Relaxed point defects in Bi2Se3O9 (P21/c)

Each is one defect in a periodic cell, named by the atoms that it adds and removes. Nearby atoms may have rearranged, and its site needn't be the most stable one. Unless it was free, the lattice is the bulk crystal's, which may come from another functional.

Mg in place of one Bi atom (Bi15MgO72Se24, charge +1), loosely relaxed in r2SCAN:
112
Lattice="0 -9.4704 0 -13.5429 0 -0.0029 -6.3878 0 -13.6421" pbc="T T T"
O -15.727 -8.321 -13.442
Se -15.63 -5.262 -13.363
O -15.792 -3.554 -13.447
Se -15.62 -0.573 -13.345
O -7.697 -6.844 -12.901
O -7.609 -2.263 -12.756
O -9.892 -8.553 -12.389
O -9.891 -3.862 -12.381
Se -6.367 -6.096 -12.159
O -16.809 -5.577 -12.153
Se -6.283 -1.411 -12.092
O -16.797 -0.825 -12.126
Se -13.162 -7.553 -11.862
Se -13.085 -2.726 -11.746
Bi -9.63 -6.444 -11.595
Bi -9.461 -1.755 -11.503
O -13.214 -9.193 -11.43
O -13.111 -4.398 -11.419
O -5.617 -7.376 -11.276
Bi -16.725 -7.692 -11.107
O -5.564 -2.672 -11.138
O -14.465 -6.904 -10.955
Bi -16.847 -2.973 -10.995
O -11.907 -6.936 -10.86
O -7.344 -5.455 -10.86
O -7.184 -0.57 -10.896
O -14.39 -2.14 -10.772
O -11.822 -2.141 -10.755
Mg -6.506 -8.46 -9.782
O -8.921 -3.231 -9.835
O -8.59 -7.83 -9.72
O -4.57 -9.15 -9.587
O -17.97 -4.604 -9.622
O -15.521 -9.358 -9.52
O -15.426 -4.499 -9.486
Bi -13.108 -5.363 -9.38
O -10.793 -5.044 -9.373
Bi -13.319 -0.626 -9.344
O -10.14 -0.486 -9.229
Bi -6.788 -4.321 -9.051
O -16.648 -6.828 -9.007
O -17.007 -2.015 -8.943
Se -16.709 -5.185 -8.594
Se -16.904 -0.356 -8.584
Se -9.321 -8.736 -8.495
Se -9.955 -3.812 -8.539
O -13.198 -7.926 -8.271
O -7.491 -9.442 -8.167
O -6.413 -6.468 -8.208
O -13.076 -3.24 -8.237
O -7.279 -1.401 -7.996
O -8.704 -4.705 -7.805
Se -14.293 -2.961 -7.067
Se -14.332 -7.634 -7.021
O -14.219 -1.233 -7.031
O -14.203 -5.922 -6.923
O -5.976 -3.316 -6.8
Se -5.976 -1.645 -6.65
Se -5.649 -6.578 -6.628
O -5.52 -8.248 -6.422
O -11.244 -4.988 -5.887
O -11.224 -0.271 -5.879
O -13.485 -8.03 -5.579
O -13.514 -3.283 -5.568
O -6.897 -6.227 -5.495
O -6.923 -1.426 -5.285
Se -9.955 -5.78 -5.109
Se -3.222 -9.003 -5.01
Se -3.217 -4.279 -5.015
Se -9.956 -1.002 -5.011
Bi -13.179 -5.383 -4.668
O -3.247 -2.614 -4.671
Bi -13.183 -0.647 -4.669
O -3.143 -7.35 -4.622
O -9.176 -4.481 -4.303
O -9.21 -9.137 -4.242
Bi -6.802 -8.716 -4.178
Bi -6.878 -4.103 -4.219
O -4.521 -4.911 -4.114
O -1.978 -4.866 -3.963
O -1.978 -0.187 -3.997
O -4.51 -0.136 -4.049
O -10.962 -6.383 -3.809
O -10.997 -1.6 -3.745
O -12.609 -8.753 -2.954
O -12.607 -4.016 -2.949
O -8.076 -7.213 -2.776
O -8.069 -2.531 -2.823
O -5.538 -7.233 -2.693
O -5.519 -2.515 -2.734
Bi -3.13 -6.433 -2.574
Bi -3.18 -1.692 -2.602
O -14.376 -6.817 -2.52
O -14.369 -2.068 -2.516
Bi -10.381 -7.761 -2.114
O -6.82 -4.963 -2.144
Bi -10.402 -3.029 -2.071
O -6.821 -0.248 -2.143
Se -6.828 -6.62 -1.752
Se -6.819 -1.916 -1.805
Se -13.629 -8.117 -1.683
Se -13.635 -3.374 -1.688
O -3.17 -8.676 -1.446
O -3.2 -3.981 -1.435
O -10.045 -5.668 -1.182
O -10.051 -0.946 -1.165
O -12.336 -7.333 -0.897
O -12.331 -2.619 -0.885
Se -4.321 -8.959 -0.216
Se -4.343 -4.202 -0.199
O -4.184 -1.198 -0.095
O -4.256 -5.936 -0.035

Mg in place of one Bi atom (Bi15MgO72Se24, charge +3), loosely relaxed in r2SCAN:
112
Lattice="0 -9.4704 0 -13.5429 0 -0.0029 -6.3878 0 -13.6421" pbc="T T T"
O -15.757 -8.321 -13.466
O -15.746 -3.552 -13.484
Se -15.598 -5.265 -13.399
Se -15.664 -0.576 -13.374
O -7.629 -6.673 -12.805
O -7.636 -2.406 -12.784
O -9.811 -8.523 -12.422
O -9.912 -3.868 -12.357
O -16.733 -5.564 -12.153
Se -6.285 -1.561 -12.181
O -16.798 -0.834 -12.124
Se -6.286 -5.999 -12.008
Se -13.09 -7.537 -11.844
Se -13.041 -2.737 -11.751
Bi -9.553 -6.377 -11.568
O -13.127 -9.189 -11.453
Bi -9.441 -1.741 -11.494
O -13.055 -4.409 -11.418
O -5.582 -7.378 -11.251
O -5.533 -2.776 -11.209
Bi -16.679 -7.705 -11.085
Bi -16.732 -3.018 -11.043
O -7.192 -0.735 -10.95
O -14.39 -6.91 -10.923
O -11.831 -6.937 -10.828
O -14.346 -2.142 -10.794
O -11.787 -2.139 -10.746
O -7.216 -5.441 -10.632
Mg -6.533 -8.631 -10.004
O -8.523 -7.922 -9.805
O -8.839 -3.104 -9.8
O -17.919 -4.634 -9.733
O -4.573 -9.148 -9.626
O -15.515 -9.37 -9.541
O -15.382 -4.514 -9.505
Bi -13.044 -5.362 -9.381
O -10.636 -5.057 -9.375
Bi -13.196 -0.612 -9.377
O -10.366 -0.289 -9.259
Bi -6.601 -3.967 -9.099
O -16.607 -6.835 -9.001
O -17.021 -2.048 -9.011
Se -9.674 -8.39 -8.642
Se -16.697 -5.186 -8.634
Se -16.901 -0.394 -8.647
Se -9.812 -3.833 -8.517
O -13.128 -7.909 -8.272
O -12.981 -3.213 -8.248
O -6.809 -1.127 -7.956
O -7.051 -9.16 -7.893
O -8.475 -4.661 -7.857
O -5.747 -5.746 -7.643
O -8.351 -8.932 -7.322
Se -14.303 -7.65 -7.056
Se -14.232 -2.923 -7.127
O -14.107 -1.204 -7.012
O -14.199 -5.934 -6.933
O -5.732 -3.168 -6.816
Se -5.774 -1.566 -6.416
Se -5.483 -6.41 -6.151
O -11.266 -5.065 -5.936
O -11.174 -0.172 -5.838
O -13.486 -8.03 -5.581
O -13.566 -3.319 -5.584
O -6.915 -6.292 -5.293
Se -3.09 -4.241 -5.276
O -6.966 -1.5 -5.235
Se -9.986 -5.806 -5.095
Se -3.181 -9.071 -4.977
O -4.674 -5.117 -5.013
Se -9.95 -0.991 -4.997
Bi -13.184 -5.411 -4.722
Bi -13.157 -0.631 -4.702
O -3.548 -2.76 -4.641
O -3.077 -7.427 -4.541
O -9.27 -4.441 -4.294
Bi -7.084 -3.961 -4.214
O -9.219 -9.17 -4.104
O -4.541 -0.159 -4.124
Bi -6.96 -8.774 -3.995
O -2.152 -4.905 -4.046
O -1.965 -0.324 -4.008
O -10.993 -6.389 -3.816
O -11.013 -1.645 -3.792
O -12.647 -4.036 -2.958
O -12.624 -8.775 -2.903
O -8.12 -2.522 -2.772
O -8.056 -7.247 -2.686
O -5.519 -7.233 -2.672
O -5.579 -2.522 -2.709
O -14.398 -6.863 -2.462
Bi -3.075 -6.571 -2.49
Bi -3.195 -1.798 -2.529
O -14.466 -2.201 -2.435
O -6.807 -4.932 -2.21
Bi -10.419 -7.767 -2.045
Bi -10.504 -3.043 -2.039
O -6.876 -0.273 -2.025
Se -6.779 -6.563 -1.735
Se -13.695 -3.519 -1.661
Se -6.85 -1.963 -1.731
Se -13.617 -8.155 -1.618
O -3.126 -8.645 -1.466
O -3.247 -3.94 -1.428
O -10.066 -5.653 -1.195
O -10.157 -0.939 -1.166
O -12.342 -7.323 -0.861
O -12.415 -2.744 -0.825
Se -4.278 -8.932 -0.208
Se -4.364 -4.22 -0.17
O -4.122 -1.173 -0.158
O -4.194 -5.945 -0.04

Mg in place of one Bi atom (Bi15MgO72Se24, atomic moments summing to 0.9 μB), loosely relaxed in r2SCAN:
112
Lattice="0 -9.4704 0 -13.5429 0 -0.0029 -6.3878 0 -13.6421" pbc="T T T"
O -15.707 -8.374 -13.521
O -15.716 -3.637 -13.526
Se -15.561 -5.348 -13.423
Se -15.631 -0.614 -13.41
O -7.637 -6.722 -12.696
O -7.65 -2.074 -12.655
O -9.852 -8.492 -12.403
O -9.897 -3.781 -12.401
O -16.801 -5.648 -12.273
O -16.835 -0.889 -12.223
Se -13.17 -7.552 -11.895
Se -6.34 -6.017 -11.857
Se -13.183 -2.842 -11.886
Se -6.361 -1.312 -11.855
O -13.15 -9.213 -11.523
Bi -9.604 -6.414 -11.488
O -13.16 -4.494 -11.493
Bi -9.618 -1.72 -11.476
Bi -16.822 -7.772 -11.121
O -5.597 -7.376 -11.132
Bi -16.824 -3.045 -11.093
O -5.61 -2.623 -11.057
O -14.473 -6.966 -10.96
O -14.489 -2.235 -10.966
O -11.921 -6.94 -10.875
O -11.938 -2.212 -10.878
O -7.379 -0.687 -10.563
O -7.338 -5.479 -10.516
O -9.007 -3.104 -9.751
O -9.027 -7.818 -9.743
O -18.043 -4.627 -9.675
O -18.052 -9.32 -9.65
O -15.494 -9.345 -9.598
O -15.497 -4.6 -9.561
Bi -13.149 -5.401 -9.419
Bi -13.166 -0.652 -9.447
O -10.834 -0.283 -9.386
O -10.805 -5.026 -9.323
O -16.76 -6.886 -9.046
O -16.801 -2.135 -9.039
Bi -6.861 -8.822 -8.877
Bi -6.766 -4.129 -8.831
Se -16.792 -0.473 -8.663
Se -16.799 -5.236 -8.649
Se -10.066 -8.5 -8.511
Se -10.019 -3.756 -8.485
O -13.136 -7.979 -8.334
O -13.129 -3.255 -8.323
O -6.305 -6.178 -7.873
O -6.469 -1.377 -7.921
O -8.783 -9.346 -7.771
O -8.73 -4.577 -7.717
Se -14.295 -7.7 -7.099
Se -14.308 -2.96 -7.116
O -14.172 -5.985 -7.01
O -14.18 -1.248 -7.027
O -5.742 -3.405 -6.475
Se -5.661 -1.68 -6.433
Se -5.772 -6.565 -6.272
O -6.252 -8.2 -6.151
O -11.209 -0.273 -5.959
O -11.19 -4.898 -5.889
O -13.455 -8.078 -5.652
O -13.502 -3.336 -5.643
O -7.003 -5.879 -5.308
Se -9.863 -5.666 -5.152
O -6.827 -1.41 -5.228
Se -9.891 -1.053 -5.191
Se -3.164 -9.028 -4.984
Se -3.175 -4.257 -5.016
Bi -13.147 -5.4 -4.711
Bi -13.111 -0.695 -4.735
O -3.083 -7.36 -4.619
O -3.144 -2.601 -4.642
O -9.097 -9.254 -4.407
Mg -7.036 -9.046 -4.285
O -9.112 -4.35 -4.31
Bi -6.79 -3.936 -4.184
O -4.482 -4.837 -4.073
O -1.92 -4.889 -4.019
O -4.426 -0.169 -4.04
O -1.876 -0.173 -4.002
O -10.843 -6.344 -3.87
O -10.903 -1.677 -3.889
O -12.488 -8.76 -3.064
O -7.916 -7.346 -3.121
O -12.579 -4.032 -3.012
O -5.349 -7.223 -2.87
O -8.014 -2.538 -2.719
O -14.258 -6.822 -2.579
Bi -3.087 -6.454 -2.578
O -5.463 -2.509 -2.63
Bi -3.108 -1.658 -2.591
O -14.306 -2.08 -2.518
Bi -10.235 -7.805 -2.255
O -6.799 -5.045 -2.256
O -6.794 -0.183 -2.346
Bi -10.339 -3.05 -2.17
Se -6.736 -6.748 -2.047
Se -13.473 -8.111 -1.77
Se -6.766 -1.753 -1.801
Se -13.575 -3.4 -1.716
O -3.074 -8.616 -1.438
O -3.121 -3.899 -1.439
O -9.865 -5.748 -1.302
O -10.026 -0.977 -1.257
O -12.158 -7.341 -1.019
O -12.263 -2.666 -0.919
Se -4.27 -8.863 -0.236
Se -4.3 -4.177 -0.246
O -4.173 -5.891 -0.1
O -4.196 -1.105 -0.12

Mg in place of one Bi atom (Bi15MgO72Se24, charge +2, atomic moments summing to 0.9 μB), loosely relaxed in r2SCAN:
112
Lattice="0 -9.4704 0 -13.5429 0 -0.0029 -6.3878 0 -13.6421" pbc="T T T"
O -15.75 -8.325 -13.48
O -15.733 -3.599 -13.46
Se -15.598 -5.317 -13.352
Se -15.634 -0.57 -13.355
O -7.6 -2.373 -12.829
O -7.543 -6.851 -12.656
O -9.818 -8.55 -12.457
O -9.866 -3.861 -12.413
Se -6.254 -1.531 -12.19
O -16.746 -5.602 -12.122
O -16.76 -0.824 -12.093
Se -13.075 -7.56 -11.81
Se -6.249 -6.159 -11.762
Se -13.003 -2.777 -11.761
Bi -9.471 -6.428 -11.565
Bi -9.397 -1.759 -11.557
O -13.088 -9.219 -11.439
O -13.009 -4.448 -11.419
O -5.502 -2.743 -11.214
Bi -16.717 -3.063 -11.056
Bi -16.735 -7.794 -10.964
O -7.195 -0.734 -10.981
O -5.617 -7.524 -10.909
O -14.367 -6.949 -10.873
O -11.807 -6.974 -10.795
O -14.31 -2.183 -10.811
O -11.752 -2.17 -10.757
O -7.261 -5.474 -10.536
O -8.684 -8.031 -9.825
O -8.827 -3.107 -9.833
O -17.877 -4.622 -9.715
Mg -6.525 -8.998 -9.58
O -15.438 -9.398 -9.507
O -4.456 -9.241 -9.464
O -15.333 -4.571 -9.538
Bi -13.017 -5.397 -9.382
Bi -13.136 -0.667 -9.362
O -10.587 -5.069 -9.338
Bi -6.599 -3.849 -8.981
O -16.864 -2.137 -8.978
O -10.487 -0.31 -9.037
O -16.601 -6.852 -8.948
Se -9.912 -8.269 -8.695
Se -16.657 -5.184 -8.63
Se -9.823 -3.774 -8.537
Se -16.747 -0.505 -8.543
O -13.088 -7.945 -8.242
O -12.964 -3.221 -8.247
O -6.747 -1.268 -8.25
O -8.479 -4.512 -7.774
O -7.229 -8.296 -7.591
O -5.675 -5.699 -7.623
O -8.443 -8.461 -7.155
Se -14.29 -7.681 -7.059
Se -14.211 -2.961 -7.111
O -14.114 -1.24 -7
O -14.19 -5.962 -6.945
O -5.763 -3.155 -6.781
Se -5.928 -1.459 -6.757
Se -5.526 -6.38 -6.129
O -11.29 -5.124 -5.975
O -11.22 -0.171 -5.797
O -13.507 -8.042 -5.562
O -13.525 -3.344 -5.577
O -7.121 -1.354 -5.51
O -6.977 -6.15 -5.328
Se -3.107 -4.246 -5.295
Se -9.984 -5.791 -5.106
Se -3.241 -9.098 -5.027
O -4.68 -5.098 -4.977
Se -9.995 -1.011 -4.983
Bi -13.179 -5.442 -4.718
O -3.489 -2.748 -4.66
Bi -13.193 -0.65 -4.662
O -3.106 -7.453 -4.598
O -9.295 -4.382 -4.376
Bi -7.089 -3.852 -4.413
O -9.239 -9.198 -4.103
Bi -6.988 -8.818 -4.1
O -2.147 -4.945 -4.094
O -2.005 -0.329 -4.059
O -4.567 -0.173 -4.112
O -10.974 -6.357 -3.802
O -11.044 -1.657 -3.756
O -12.635 -4.062 -2.958
O -12.651 -8.768 -2.911
O -8.141 -2.459 -2.868
O -8.086 -7.238 -2.775
O -5.533 -7.19 -2.761
O -5.594 -2.494 -2.81
Bi -3.22 -1.801 -2.582
Bi -3.116 -6.573 -2.544
O -14.453 -2.187 -2.502
O -14.415 -6.849 -2.438
O -6.845 -4.878 -2.398
O -6.87 -0.259 -2.108
Bi -10.397 -7.764 -2.042
Bi -10.477 -3.056 -2.039
Se -6.813 -6.486 -1.873
Se -6.865 -1.951 -1.819
Se -13.682 -3.486 -1.69
Se -13.618 -8.139 -1.607
O -3.154 -8.658 -1.509
O -3.255 -3.954 -1.492
O -10.045 -5.686 -1.171
O -10.125 -0.973 -1.139
O -12.328 -7.334 -0.854
O -12.399 -2.693 -0.873
Se -4.297 -8.94 -0.241
Se -4.328 -4.264 -0.204
O -4.14 -1.183 -0.185
O -4.098 -5.976 -0.072

Al in place of one Se atom (AlBi16O72Se23, charge -3), loosely relaxed in r2SCAN:
112
Lattice="0 -9.4704 0 -13.5429 0 -0.0029 -6.3878 0 -13.6421" pbc="T T T"
O -15.802 -2.532 -13.464
O -15.952 -8.168 -13.443
Se -15.654 -0.533 -13.432
O -7.577 -7.056 -13.068
O -7.662 -2.157 -12.852
Se -16.411 -5.358 -12.813
O -9.888 -8.587 -12.486
O -9.909 -3.78 -12.517
Al -6.05 -6.748 -12.201
O -17.869 -6.073 -12.091
Se -6.34 -1.385 -12.098
O -16.799 -0.646 -12.107
Se -13.045 -7.562 -11.791
Bi -9.113 -6.437 -11.759
Se -13.072 -2.774 -11.848
O -13.115 -4.444 -11.541
Bi -9.551 -1.704 -11.536
O -12.991 -9.23 -11.404
O -5.516 -2.677 -11.344
Bi -16.674 -2.837 -11.21
O -5.573 -8.088 -11.125
O -7.009 -5.629 -11.052
Bi -16.911 -8.017 -10.955
O -14.341 -2.151 -10.888
O -14.309 -6.98 -10.822
O -11.791 -6.892 -10.83
O -11.819 -2.234 -10.789
O -7.323 -0.856 -10.739
O -8.719 -7.869 -10.003
O -8.95 -3.192 -9.962
O -15.411 -4.725 -9.785
O -17.92 -4.492 -9.649
Bi -13.048 -5.44 -9.487
O -10.594 -0.234 -9.458
O -15.252 -9.384 -9.362
O -10.767 -5.004 -9.353
Bi -6.675 -4.343 -9.368
O -17.792 -0.052 -9.418
Bi -12.983 -0.654 -9.345
Bi -6.595 -8.876 -9.147
O -16.858 -6.817 -8.881
O -16.448 -2.224 -8.783
Se -9.828 -8.351 -8.718
Se -16.653 -5.143 -8.682
Se -9.878 -3.783 -8.586
Se -16.494 -0.595 -8.395
O -12.978 -7.891 -8.182
O -6.392 -6.319 -8.207
O -13.073 -3.081 -8.221
O -6.501 -1.557 -8.108
O -8.601 -4.671 -7.935
O -8.631 -9.071 -7.784
Se -14.183 -7.615 -7.001
O -14.126 -5.903 -6.932
Se -14.179 -2.872 -6.945
O -14.127 -1.158 -6.786
Se -5.623 -6.528 -6.671
O -5.66 -8.234 -6.608
O -5.708 -3.523 -6.566
Se -5.679 -1.814 -6.646
O -11.22 -5.093 -6.002
O -11.275 -0.214 -5.877
O -13.407 -7.934 -5.486
O -6.848 -6.183 -5.514
O -13.293 -3.236 -5.505
O -6.864 -1.474 -5.421
Se -3.232 -8.998 -5.058
Se -9.941 -5.803 -5.111
Se -3.206 -4.279 -5.071
Se -9.992 -1.028 -5.095
O -3.214 -7.341 -4.696
O -3.154 -2.619 -4.687
Bi -13.082 -5.333 -4.643
O -9.126 -4.432 -4.503
Bi -13.129 -0.535 -4.519
O -9.16 -9.198 -4.368
Bi -6.842 -4.079 -4.369
Bi -6.878 -8.831 -4.305
O -4.512 -4.87 -4.133
O -1.964 -4.908 -4.061
O -4.529 -0.136 -4.122
O -1.984 -0.12 -4.025
O -10.948 -6.183 -3.754
O -10.978 -1.554 -3.768
O -5.592 -7.217 -2.75
O -12.639 -4.003 -2.839
O -8.081 -2.477 -2.825
O -5.509 -2.504 -2.786
O -12.67 -8.612 -2.685
O -8.169 -7.236 -2.74
Bi -3.231 -6.416 -2.61
Bi -3.2 -1.685 -2.623
O -14.391 -2.032 -2.484
O -14.448 -6.743 -2.319
O -6.869 -4.957 -2.233
O -6.795 -0.241 -2.221
Bi -10.324 -2.88 -1.854
Bi -10.476 -7.614 -1.782
Se -6.88 -6.599 -1.8
Se -6.801 -1.904 -1.841
Se -13.639 -3.31 -1.616
O -3.23 -8.63 -1.538
O -3.177 -3.869 -1.549
Se -13.806 -8.055 -1.438
O -10.147 -0.634 -1.292
O -10.318 -5.407 -0.901
O -12.356 -2.48 -0.833
O -12.515 -7.335 -0.493
Se -4.362 -8.916 -0.278
O -4.199 -5.873 -0.27
Se -4.344 -4.163 -0.322
O -4.27 -1.168 -0.226

Al in place of one Se atom (AlBi16O72Se23, charge -1), loosely relaxed in r2SCAN:
112
Lattice="0 -9.4704 0 -13.5429 0 -0.0029 -6.3878 0 -13.6421" pbc="T T T"
O -15.744 -8.307 -13.526
Se -15.586 -0.516 -13.343
Se -16.337 -5.485 -13.163
O -16.244 -3.776 -13.191
O -7.381 -6.875 -13.057
O -7.563 -2.148 -12.778
O -9.75 -8.549 -12.518
O -9.855 -3.754 -12.527
O -17.873 -5.699 -12.356
O -16.73 -0.754 -12.062
Al -5.981 -6.47 -12.048
Se -6.276 -1.343 -12.002
Se -13.007 -7.523 -11.78
Bi -9.021 -6.371 -11.801
Se -13.061 -2.792 -11.811
Bi -9.492 -1.678 -11.571
O -13.042 -4.453 -11.482
O -13.024 -9.199 -11.397
O -5.444 -7.835 -11.062
O -5.503 -2.602 -11.126
O -14.3 -6.908 -10.867
O -7.014 -5.46 -10.95
Bi -16.718 -2.901 -10.872
O -14.354 -2.189 -10.875
Bi -16.849 -8.02 -10.843
O -11.757 -6.905 -10.783
O -11.8 -2.188 -10.801
O -7.306 -0.713 -10.743
O -8.696 -7.787 -9.978
O -8.917 -3.132 -9.923
O -15.413 -4.687 -9.667
O -17.91 -4.542 -9.562
O -10.583 -0.17 -9.472
O -17.753 -9.466 -9.404
O -15.255 -9.388 -9.374
Bi -12.955 -5.427 -9.442
Bi -12.896 -0.62 -9.351
O -10.721 -4.96 -9.33
Bi -6.725 -4.211 -9.221
Bi -6.641 -8.781 -9.066
O -16.801 -6.872 -8.849
Se -9.826 -8.279 -8.731
O -16.528 -2.18 -8.698
Se -16.64 -5.2 -8.591
Se -9.9 -3.683 -8.567
Se -16.473 -0.524 -8.344
O -12.966 -7.895 -8.191
O -6.447 -6.258 -8.155
O -13.03 -3.111 -8.227
O -6.503 -1.477 -8.095
O -8.638 -9.022 -7.783
O -8.636 -4.516 -7.818
Se -14.207 -7.651 -7.039
Se -14.21 -2.924 -7.02
O -14.164 -5.937 -6.922
O -14.199 -1.204 -6.861
O -5.699 -8.21 -6.613
Se -5.674 -6.496 -6.631
O -5.749 -3.496 -6.593
Se -5.707 -1.784 -6.62
O -11.284 -5.078 -5.917
O -11.31 -0.301 -5.86
O -13.471 -8.004 -5.521
O -6.897 -6.195 -5.465
O -13.405 -3.287 -5.535
O -6.903 -1.471 -5.409
Se -3.28 -8.98 -5.063
Se -9.989 -5.805 -5.087
Se -3.268 -4.253 -5.072
Se -10.009 -1.046 -5.077
O -3.243 -7.324 -4.708
Bi -13.216 -5.389 -4.667
O -3.222 -2.595 -4.696
Bi -13.265 -0.624 -4.587
O -9.248 -9.203 -4.295
Bi -6.885 -8.8 -4.293
O -9.265 -4.469 -4.307
Bi -6.883 -4.065 -4.341
O -2.015 -4.883 -4.07
O -4.57 -4.846 -4.126
O -4.573 -0.105 -4.111
O -2.024 -0.118 -4.046
O -11.018 -6.41 -3.8
O -11 -1.634 -3.739
O -8.174 -7.232 -2.854
O -12.627 -4.011 -2.902
O -8.137 -2.499 -2.867
O -12.71 -8.718 -2.838
O -5.573 -2.501 -2.788
O -5.616 -7.23 -2.737
Bi -3.233 -6.424 -2.612
O -14.431 -2.06 -2.555
Bi -3.254 -1.682 -2.622
O -14.424 -6.755 -2.415
O -6.9 -4.957 -2.235
O -6.874 -0.241 -2.218
Bi -10.502 -7.856 -2.147
Bi -10.45 -3.048 -2.112
Se -6.88 -1.904 -1.863
Se -6.937 -6.607 -1.837
Se -13.659 -3.308 -1.671
O -3.218 -8.604 -1.562
O -3.197 -3.836 -1.563
Se -13.73 -8.041 -1.525
O -10.201 -5.745 -1.179
O -10.038 -1.014 -1.107
O -12.358 -2.47 -0.953
O -12.336 -7.371 -0.789
Se -4.301 -8.883 -0.257
O -4.139 -5.86 -0.26
Se -4.326 -4.153 -0.309
O -4.217 -1.139 -0.211

Al in place of one Se atom (AlBi16O72Se23, charge +1), loosely relaxed in r2SCAN:
112
Lattice="0 -9.4704 0 -13.5429 0 -0.0029 -6.3878 0 -13.6421" pbc="T T T"
O -15.651 -8.337 -13.539
Se -16.076 -5.524 -13.276
O -16.198 -3.82 -13.252
Se -15.553 -0.551 -13.331
O -7.593 -6.816 -12.77
O -7.612 -2.157 -12.769
Al -19.222 -6.757 -12.555
O -9.879 -8.427 -12.5
O -9.98 -3.707 -12.474
O -17.507 -5.98 -12.379
O -6.904 -5.475 -12.409
O -16.728 -0.764 -12.081
Se -6.297 -1.359 -12.037
Se -13.017 -7.508 -11.769
Se -13.059 -2.772 -11.756
Bi -9.495 -6.382 -11.666
Bi -9.524 -1.658 -11.553
O -13.017 -9.169 -11.363
O -13.029 -4.434 -11.415
O -5.427 -7.807 -11.155
O -5.529 -2.583 -11.117
Bi -16.74 -2.91 -10.899
Bi -16.808 -7.978 -10.846
O -14.275 -6.885 -10.826
O -11.723 -6.869 -10.798
O -14.366 -2.173 -10.841
O -7.316 -0.662 -10.784
O -11.808 -2.163 -10.732
O -8.791 -7.721 -9.931
O -8.938 -3.1 -9.907
O -15.434 -4.698 -9.638
O -17.958 -4.485 -9.529
O -17.811 -9.446 -9.432
Bi -13.006 -5.371 -9.367
O -10.608 -0.149 -9.403
O -15.285 -9.357 -9.329
Bi -12.921 -0.594 -9.314
Bi -6.629 -8.706 -9.203
O -10.675 -4.961 -9.21
O -16.885 -6.845 -8.866
Bi -6.71 -3.936 -8.872
O -16.563 -2.171 -8.747
Se -9.818 -8.312 -8.614
Se -16.691 -5.18 -8.578
Se -9.949 -3.571 -8.549
Se -16.544 -0.516 -8.372
O -12.974 -7.873 -8.191
O -13.07 -3.153 -8.191
O -6.492 -1.55 -8.204
O -6.527 -6.146 -8.095
O -8.552 -9.078 -7.811
O -8.637 -4.195 -7.646
Se -14.205 -7.636 -7.023
Se -14.243 -2.93 -6.981
O -14.126 -5.922 -6.887
O -5.789 -3.543 -6.805
O -14.177 -1.208 -6.815
O -5.72 -8.23 -6.689
Se -5.712 -1.794 -6.694
Se -5.692 -6.519 -6.627
O -11.272 -4.973 -5.86
O -11.278 -0.366 -5.869
O -13.455 -8.034 -5.523
O -13.439 -3.285 -5.493
O -6.876 -1.518 -5.492
O -6.877 -6.28 -5.4
Se -9.959 -5.777 -5.146
Se -3.232 -8.968 -5.036
Se -3.23 -4.284 -5.044
Se -9.992 -1.066 -5.014
O -3.22 -2.616 -4.692
O -3.2 -7.319 -4.64
Bi -13.186 -5.383 -4.636
Bi -13.242 -0.663 -4.637
Bi -6.822 -8.784 -4.322
O -9.211 -4.503 -4.281
Bi -6.92 -4.095 -4.271
O -9.261 -9.187 -4.234
O -4.538 -4.87 -4.117
O -4.559 -0.111 -4.139
O -1.984 -4.878 -4.005
O -2.004 -0.145 -4.011
O -10.928 -6.487 -3.87
O -11.002 -1.635 -3.702
O -8.144 -7.266 -2.876
O -12.62 -4.041 -2.853
O -8.109 -2.526 -2.89
O -12.651 -8.675 -2.801
O -5.609 -7.251 -2.751
O -5.559 -2.52 -2.772
Bi -3.209 -6.391 -2.587
Bi -3.22 -1.718 -2.62
O -14.429 -2.092 -2.516
O -14.419 -6.775 -2.375
Bi -10.293 -7.913 -2.256
O -6.902 -4.989 -2.212
O -6.861 -0.241 -2.248
Bi -10.462 -3.058 -2.055
Se -6.87 -1.897 -1.871
Se -6.909 -6.645 -1.828
Se -13.759 -8.138 -1.594
Se -13.669 -3.343 -1.623
O -3.216 -8.579 -1.53
O -3.218 -3.872 -1.504
O -10.122 -5.807 -1.255
O -9.986 -1.023 -1.122
O -12.364 -2.503 -0.905
O -12.512 -7.438 -0.583
Se -4.359 -8.856 -0.295
Se -4.392 -4.123 -0.284
O -4.215 -1.09 -0.166
O -4.25 -5.844 -0.145
